Relaxed structures: Fr2AgInCl6

In Fr2AgInCl6, one In atom in 4 was replaced by Mg, Zn or Pb. All runs used one cell of 40 atoms, in which the atoms and the lattice relaxed.

Fr2AgInCl6 (Fm-3m), relaxed in r2SCAN+rVV10:
{"group": "Fm-3m", "cell": {"a": 10.479}, "sites": [["Ag", "4a", 0, 0, 0], ["Cl", "24e", 0, 0, 0.2581], ["Fr", "8c", 0.25, 0.25, 0.25], ["In", "4b", 0, 0, 0.5]]}

Fr2AgInCl6 (Fm-3m), relaxed in r2SCAN0:
{"group": "Fm-3m", "cell": {"a": 10.567}, "sites": [["Ag", "4a", 0, 0, 0], ["Cl", "24e", 0, 0, 0.2611], ["Fr", "8c", 0.25, 0.25, 0.25], ["In", "4b", 0, 0, 0.5]]}

Fr2AgInCl6 (Fm-3m), relaxed in HSE06:
{"group": "Fm-3m", "cell": {"a": 10.667}, "sites": [["Ag", "4a", 0, 0, 0], ["Cl", "24e", 0, 0, 0.2618], ["Fr", "8c", 0.25, 0.25, 0.25], ["In", "4b", 0, 0, 0.5]]}

Mg substituting for In in Fr2AgInCl6 (Fm-3m), 1 in 4, spin-polarized, relaxed in r2SCAN:
{"group": "Pm-3m", "cell": {"a": 10.514}, "sites": [["Ag", "1a", 0, 0, 0], ["Ag", "3c", 0, 0.5, 0.5], ["Cl", "6e", 0, 0, 0.2576], ["Cl", "6f", 0.2547, 0.5, 0.5], ["Cl", "12h", 0, 0.2407, 0.5], ["Fr", "8g", 0.2524, 0.2524, 0.2524], ["In", "3d", 0, 0, 0.5], ["Mg", "1b", 0.5, 0.5, 0.5]]}

Mg substituting for In in Fr2AgInCl6 (Fm-3m), 1 in 4, spin-polarized, relaxed in PBEsol:
{"group": "Pm-3m", "cell": {"a": 10.375}, "sites": [["Ag", "1a", 0, 0, 0], ["Ag", "3c", 0, 0.5, 0.5], ["Cl", "6e", 0, 0, 0.2549], ["Cl", "6f", 0.2524, 0.5, 0.5], ["Cl", "12h", 0, 0.2432, 0.5], ["Fr", "8g", 0.2513, 0.2513, 0.2513], ["In", "3d", 0, 0, 0.5], ["Mg", "1b", 0.5, 0.5, 0.5]]}

Mg substituting for In in Fr2AgInCl6 (Fm-3m), 1 in 4, spin-polarized, relaxed in r2SCAN+rVV10:
{"group": "Pm-3m", "cell": {"a": 10.419}, "sites": [["Ag", "1a", 0, 0, 0], ["Ag", "3c", 0, 0.5, 0.5], ["Cl", "6e", 0, 0, 0.2562], ["Cl", "6f", 0.2549, 0.5, 0.5], ["Cl", "12h", 0, 0.242, 0.5], ["Fr", "8g", 0.253, 0.253, 0.253], ["In", "3d", 0, 0, 0.5], ["Mg", "1b", 0.5, 0.5, 0.5]]}

Mg substituting for In in Fr2AgInCl6 (Fm-3m), 1 in 4, spin-polarized, relaxed in HSE06:
{"group": "Pm-3m", "cell": {"a": 10.59}, "sites": [["Ag", "1a", 0, 0, 0], ["Ag", "3c", 0, 0.5, 0.5], ["Cl", "6e", 0, 0, 0.2594], ["Cl", "6f", 0.2558, 0.5, 0.5], ["Cl", "12h", 0, 0.2384, 0.5], ["Fr", "8g", 0.2531, 0.2531, 0.2531], ["In", "3d", 0, 0, 0.5], ["Mg", "1b", 0.5, 0.5, 0.5]]}

Zn substituting for In in Fr2AgInCl6 (Fm-3m), 1 in 4, spin-polarized, relaxed in r2SCAN:
{"group": "Pm-3m", "cell": {"a": 10.493}, "sites": [["Ag", "1a", 0, 0, 0], ["Ag", "3c", 0, 0.5, 0.5], ["Cl", "6e", 0, 0, 0.259], ["Cl", "6f", 0.2595, 0.5, 0.5], ["Cl", "12h", 0, 0.2421, 0.5], ["Fr", "8g", 0.2531, 0.2531, 0.2531], ["In", "3d", 0, 0, 0.5], ["Zn", "1b", 0.5, 0.5, 0.5]]}

Zn substituting for In in Fr2AgInCl6 (Fm-3m), 1 in 4, spin-polarized, relaxed in PBEsol:
{"group": "Pm-3m", "cell": {"a": 10.341}, "sites": [["Ag", "1a", 0, 0, 0], ["Ag", "3c", 0, 0.5, 0.5], ["Cl", "6e", 0, 0, 0.2561], ["Cl", "6f", 0.2579, 0.5, 0.5], ["Cl", "12h", 0, 0.2447, 0.5], ["Fr", "8g", 0.2523, 0.2523, 0.2523], ["In", "3d", 0, 0, 0.5], ["Zn", "1b", 0.5, 0.5, 0.5]]}

Zn substituting for In in Fr2AgInCl6 (Fm-3m), 1 in 4, spin-polarized, relaxed in r2SCAN+rVV10:
{"group": "Pm-3m", "cell": {"a": 10.398}, "sites": [["Ag", "1a", 0, 0, 0], ["Ag", "3c", 0, 0.5, 0.5], ["Cl", "6e", 0, 0, 0.2577], ["Cl", "6f", 0.2589, 0.5, 0.5], ["Cl", "12h", 0, 0.2432, 0.5], ["Fr", "8g", 0.2529, 0.2529, 0.2529], ["In", "3d", 0, 0, 0.5], ["Zn", "1b", 0.5, 0.5, 0.5]]}

Zn substituting for In in Fr2AgInCl6 (Fm-3m), 1 in 4, spin-polarized, relaxed in HSE06:
{"group": "Pm-3m", "cell": {"a": 10.573}, "sites": [["Ag", "1a", 0, 0, 0], ["Ag", "3c", 0, 0.5, 0.5], ["Cl", "6e", 0, 0, 0.2612], ["Cl", "6f", 0.2602, 0.5, 0.5], ["Cl", "12h", 0, 0.2399, 0.5], ["Fr", "8g", 0.2535, 0.2535, 0.2535], ["In", "3d", 0, 0, 0.5], ["Zn", "1b", 0.5, 0.5, 0.5]]}

Pb substituting for In in Fr2AgInCl6 (Fm-3m), 1 in 4, spin-polarized, relaxed in r2SCAN:
{"group": "Pm-3m", "cell": {"a": 10.642}, "sites": [["Ag", "1a", 0, 0, 0], ["Ag", "3c", 0, 0.5, 0.5], ["Cl", "6e", 0, 0, 0.2594], ["Cl", "6f", 0.2395, 0.5, 0.5], ["Cl", "12h", 0, 0.2386, 0.5], ["Fr", "8g", 0.2484, 0.2484, 0.2484], ["In", "3d", 0, 0, 0.5], ["Pb", "1b", 0.5, 0.5, 0.5]]}

Pb substituting for In in Fr2AgInCl6 (Fm-3m), 1 in 4, spin-polarized, relaxed in PBEsol:
{"group": "Pm-3m", "cell": {"a": 10.498}, "sites": [["Ag", "1a", 0, 0, 0], ["Ag", "3c", 0, 0.5, 0.5], ["Cl", "6e", 0, 0, 0.2568], ["Cl", "6f", 0.2384, 0.5, 0.5], ["Cl", "12h", 0, 0.2414, 0.5], ["Fr", "8g", 0.2486, 0.2486, 0.2486], ["In", "3d", 0, 0, 0.5], ["Pb", "1b", 0.5, 0.5, 0.5]]}

Pb substituting for In in Fr2AgInCl6 (Fm-3m), 1 in 4, spin-polarized, relaxed in r2SCAN+rVV10:
{"group": "Pm-3m", "cell": {"a": 10.541}, "sites": [["Ag", "1a", 0, 0, 0], ["Ag", "3c", 0, 0.5, 0.5], ["Cl", "6e", 0, 0, 0.2582], ["Cl", "6f", 0.2397, 0.5, 0.5], ["Cl", "12h", 0, 0.24, 0.5], ["Fr", "8g", 0.2486, 0.2486, 0.2486], ["In", "3d", 0, 0, 0.5], ["Pb", "1b", 0.5, 0.5, 0.5]]}
